Relaxed crystal structures

BiBO3 (R3), relaxed in r2SCAN+rVV10:
{"group": "R3", "cell": {"a": 5.032, "c": 8.937}, "sites": [["Bi", "3a", 0, 0, 0.489], ["B", "3a", 0, 0, -0.0016], ["O", "9b", 0.2632, 0.9803, -0.0037]]}

BiBO3 (Pna21), relaxed in r2SCAN+rVV10:
{"group": "Pna2_1", "cell": {"a": 5.613, "b": 8.281, "c": 5.075}, "sites": [["Bi", "4a", 0.7633, 0.4289, 0.325], ["B", "4a", 0.9181, 0.747, 0.3094], ["O", "4a", 0.9124, 0.9112, 0.2997], ["O", "4a", 0.9007, 0.6604, 0.5403], ["O", "4a", 0.9063, 0.6558, 0.0815]]}

BiBO3 (Ama2), relaxed in r2SCAN+rVV10:
{"group": "Ama2", "cell": {"a": 8.204, "b": 8.029, "c": 4.164}, "sites": [["Bi", "4a", 0, 0, 0], ["B", "4b", 0.25, 0.7229, 0.0726], ["O", "8c", 0.0991, 0.1587, 0.6391], ["O", "4b", 0.25, 0.8715, 0.9046]]}

BiBO3 (P32), relaxed in r2SCAN+rVV10:
{"group": "P3_2", "cell": {"a": 4.95, "c": 8.825}, "sites": [["Bi", "3a", 0.0083, 0.3101, 0], ["B", "3a", 0.3955, 0.0163, 0.8425], ["O", "3a", 0.1337, 0.0407, 0.8304], ["O", "3a", 0.246, 0.6453, 0.5583], ["O", "3a", 0.5776, 0.3149, 0.133]]}

Bi2B3O6(BO3) (C2), relaxed in r2SCAN+rVV10:
{"group": "C2", "cell": {"a": 7.188, "b": 4.878, "c": 10.399, "beta": 112.73}, "sites": [["Bi", "4c", 0.9561, 0, 0.1793], ["B", "2a", 0, 0.4791, 0], ["B", "2b", 0, 0.6451, 0.5], ["B", "4c", 0.7292, 0.006, 0.377], ["O", "2a", 0, 0.7606, 0], ["O", "4c", 0.669, 0.8148, 0.0588], ["O", "4c", 0.1722, 0.6766, 0.2652], ["O", "4c", 0.884, 0.8282, 0.3795], ["O", "4c", 0.6368, -0.0297, 0.4664]]}

BiBO3 (C2), relaxed in r2SCAN+rVV10:
{"group": "C2", "cell": {"a": 8.479, "b": 5.029, "c": 6.68, "beta": 116.3}, "sites": [["Bi", "4c", 0.7494, 0.25, 0.749], ["B", "2a", 0, 0.756, 0], ["B", "2b", 0, 0.2632, 0.5], ["O", "2a", 0, 0.032, 0], ["O", "2b", 0, 0.9918, 0.5], ["O", "4c", 0.1592, 0.6306, 0.0663], ["O", "4c", 0.105, 0.4087, 0.4305]]}
